Relaxed surfaces of S3Cs2La2 (R-3m)

Miller indices refer to the conventional cell with roughly a = 4.3 Å, c = 48.5 Å. A slab's termination, or an adsorbate's site, needn't be the most stable one. Unless it was free, the lattice is the bulk crystal's, which may come from another functional.

A (0001) slab (2 Cs, 2 La and 3 S atoms), relaxed in r2SCAN+rVV10:
7
Lattice="4.2597 0 0 -2.1298 3.689 0 0 0 27.4816" pbc="T T F"
Cs 0 0 8.222
S 2.13 1.23 10.479
La 0 2.459 12.086
S 0 0 13.741
La 2.13 1.23 15.396
S 0 2.459 17.003
Cs 0 0 19.259
